Relaxed structures: Bi(0001) on LiNbO3(11−20) (lithium niobate structure)

The metal film is strained to fit the substrate, and the learned potential PET-MAD placed it. DFT then relaxed the substrate's upper half and the film's two nearest planes, with the rest of the film rigid.

The strained film alone (42 Bi atoms), relaxed in r2SCAN+rVV10:
42
Lattice="-7.495 0 0 -1.5454 -16.3638 0 0 0 33.249" pbc="T T F"
Bi -7.08 -15.274 17.522
Bi -4.981 -3.649 17.485
Bi -1.546 -1.243 17.487
Bi -3.691 -12.93 17.558
Bi -7.691 -10.6 17.644
Bi -4.312 -8.344 17.608
Bi -0.902 -6.001 17.581
Bi -2.428 -3.644 19.101
Bi -6.473 -1.328 19.077
Bi -4.551 -15.349 19.157
Bi -8.628 -13.035 19.16
Bi -1.772 -8.363 19.24
Bi -5.826 -6.021 19.164
Bi -5.16 -10.714 19.271
Bi -1.773 -15.797 21.727
Bi -5.835 -13.46 21.727
Bi -2.402 -11.122 21.727
Bi -6.464 -8.784 21.727
Bi -3.031 -6.447 21.727
Bi -7.093 -4.109 21.727
Bi -3.66 -1.771 21.727
Bi -6.769 -15.797 23.34
Bi -3.337 -13.46 23.34
Bi -7.399 -11.122 23.34
Bi -3.966 -8.784 23.34
Bi -8.028 -6.447 23.34
Bi -4.595 -4.109 23.34
Bi -1.162 -1.771 23.34
Bi -4.271 -15.797 25.738
Bi -8.333 -13.46 25.738
Bi -4.9 -11.122 25.738
Bi -1.468 -8.784 25.738
Bi -5.53 -6.447 25.738
Bi -2.097 -4.109 25.738
Bi -6.159 -1.771 25.738
Bi -1.773 -15.797 27.351
Bi -5.835 -13.46 27.351
Bi -2.402 -11.122 27.351
Bi -6.464 -8.784 27.351
Bi -3.031 -6.447 27.351
Bi -7.093 -4.109 27.351
Bi -3.66 -1.771 27.351

The substrate's slab alone (24 Li, 24 Nb and 72 O atoms), relaxed in r2SCAN+rVV10:
120
Lattice="-7.495 0 0 -1.5454 -16.3638 0 0 0 33.249" pbc="T T F"
O -6.179 -14.948 5.5
O -5.663 -9.493 5.5
O -5.148 -4.038 5.5
O -2.666 -11.269 5.59
O -2.151 -5.815 5.59
O -1.636 -0.36 5.59
O -8.362 -13.281 5.725
O -7.847 -7.827 5.725
O -7.332 -2.372 5.725
Li -5.048 -16.258 6.216
Li -8.902 -15.897 6.167
Li -4.532 -10.804 6.216
Li -8.387 -10.443 6.167
Li -4.017 -5.349 6.216
Li -7.872 -4.988 6.167
Nb -6.562 -13.493 6.416
Nb -6.047 -8.039 6.416
Nb -5.532 -2.584 6.416
O -4.62 -12.904 6.51
Nb -2.633 -12.815 6.497
O -4.104 -7.449 6.51
Nb -2.118 -7.36 6.497
O -3.589 -1.994 6.51
Nb -1.603 -1.905 6.497
O -6.856 -11.411 7.259
O -6.34 -5.956 7.259
O -5.825 -0.501 7.259
O -2.427 -14.783 7.388
O -1.911 -9.328 7.388
O -1.396 -3.874 7.388
O -6.964 -14.132 8.112
O -2.132 -12.114 8.132
O -6.449 -8.677 8.112
O -1.617 -6.659 8.132
O -5.934 -3.222 8.112
O -1.102 -1.205 8.132
O -4.911 -15.787 8.302
O -4.396 -10.332 8.302
O -3.88 -4.878 8.302
Nb -6.924 -16.11 8.887
Nb -3.123 -15.692 8.903
Nb -6.409 -10.655 8.887
Nb -2.607 -10.237 8.903
Nb -5.894 -5.2 8.887
Nb -2.092 -4.783 8.903
Li -8.691 -13.591 9.07
Li -8.176 -8.136 9.07
Li -7.661 -2.682 9.07
Li -5.142 -13.7 9.195
Li -4.627 -8.245 9.195
Li -4.112 -2.791 9.195
O -8.633 -15.763 9.646
O -8.117 -10.308 9.646
O -7.602 -4.854 9.646
O -3.277 -14.091 9.889
O -2.762 -8.636 9.889
O -2.247 -3.182 9.889
O -5.863 -12.07 9.973
O -5.348 -6.616 9.973
O -4.833 -1.161 9.973
O -6.144 -14.818 10.588
O -3.058 -11.361 10.607
O -5.629 -9.364 10.588
O -2.543 -5.906 10.607
O -5.114 -3.909 10.588
O -2.028 -0.452 10.607
O -8.348 -13.018 10.934
O -7.833 -7.563 10.934
O -7.318 -2.108 10.934
Li -4.896 -10.984 11.334
Li -4.381 -5.53 11.334
Li -3.866 -0.075 11.334
Li -8.912 -16.307 11.469
Li -8.397 -10.852 11.469
Li -7.882 -5.397 11.469
Nb -2.855 -12.951 11.612
Nb -2.34 -7.497 11.612
Nb -1.825 -2.042 11.612
Nb -6.64 -13.387 11.676
Nb -6.125 -7.933 11.676
Nb -5.61 -2.478 11.676
O -4.644 -13.063 12.232
O -4.129 -7.608 12.232
O -3.614 -2.153 12.232
O -2.385 -14.83 12.388
O -6.677 -11.396 12.44
O -1.87 -9.375 12.388
O -6.162 -5.942 12.44
O -1.355 -3.921 12.388
O -5.647 -0.487 12.44
O -2.186 -12.028 13.12
O -1.671 -6.573 13.12
O -1.156 -1.119 13.12
O -7.11 -14.126 13.31
O -6.595 -8.671 13.31
O -6.08 -3.216 13.31
O -4.858 -15.595 14.044
Nb -2.879 -15.518 14.03
O -4.343 -10.14 14.044
Nb -2.364 -10.064 14.03
O -3.828 -4.686 14.044
Nb -1.849 -4.609 14.03
Nb -6.807 -16.201 14.135
Nb -6.292 -10.746 14.135
Nb -5.777 -5.292 14.135
Li -4.751 -13.504 14.345
Li -4.236 -8.049 14.345
Li -3.721 -2.595 14.345
Li -8.64 -13.08 14.377
Li -8.124 -7.625 14.377
Li -7.609 -2.171 14.377
O -8.628 -16.066 14.804
O -8.113 -10.611 14.804
O -7.598 -5.156 14.804
O -2.87 -13.972 14.941
O -2.354 -8.518 14.941
O -1.839 -3.063 14.941
O -5.872 -12.188 15.057
O -5.357 -6.733 15.057
O -4.842 -1.278 15.057

The strained film alone (42 Bi atoms), relaxed in r2SCAN+rVV10:
42
Lattice="-7.495 0 0 -1.5454 -16.3638 0 0 0 33.249" pbc="T T F"
Bi -6.885 -15.511 16.997
Bi -3.452 -13.173 16.997
Bi -7.514 -10.836 16.997
Bi -4.081 -8.498 16.997
Bi -0.648 -6.16 16.997
Bi -4.71 -3.822 16.997
Bi -1.277 -1.485 16.997
Bi -4.337 -15.567 18.61
Bi -8.4 -13.229 18.61
Bi -4.967 -10.892 18.61
Bi -1.534 -8.554 18.61
Bi -5.596 -6.216 18.61
Bi -2.163 -3.879 18.61
Bi -6.225 -1.541 18.61
Bi -8.99 -16.05 21.227
Bi -5.557 -13.713 21.227
Bi -2.124 -11.375 21.227
Bi -6.186 -9.037 21.227
Bi -2.753 -6.699 21.227
Bi -6.815 -4.362 21.227
Bi -3.382 -2.024 21.227
Bi -6.492 -16.05 22.84
Bi -3.059 -13.713 22.84
Bi -7.121 -11.375 22.84
Bi -3.688 -9.037 22.84
Bi -7.75 -6.699 22.84
Bi -4.317 -4.362 22.84
Bi -0.884 -2.024 22.84
Bi -3.993 -16.05 25.238
Bi -8.055 -13.713 25.238
Bi -4.622 -11.375 25.238
Bi -1.189 -9.037 25.238
Bi -5.252 -6.699 25.238
Bi -1.819 -4.362 25.238
Bi -5.881 -2.024 25.238
Bi -8.99 -16.05 26.851
Bi -5.557 -13.713 26.851
Bi -2.124 -11.375 26.851
Bi -6.186 -9.037 26.851
Bi -2.753 -6.699 26.851
Bi -6.815 -4.362 26.851
Bi -3.382 -2.024 26.851
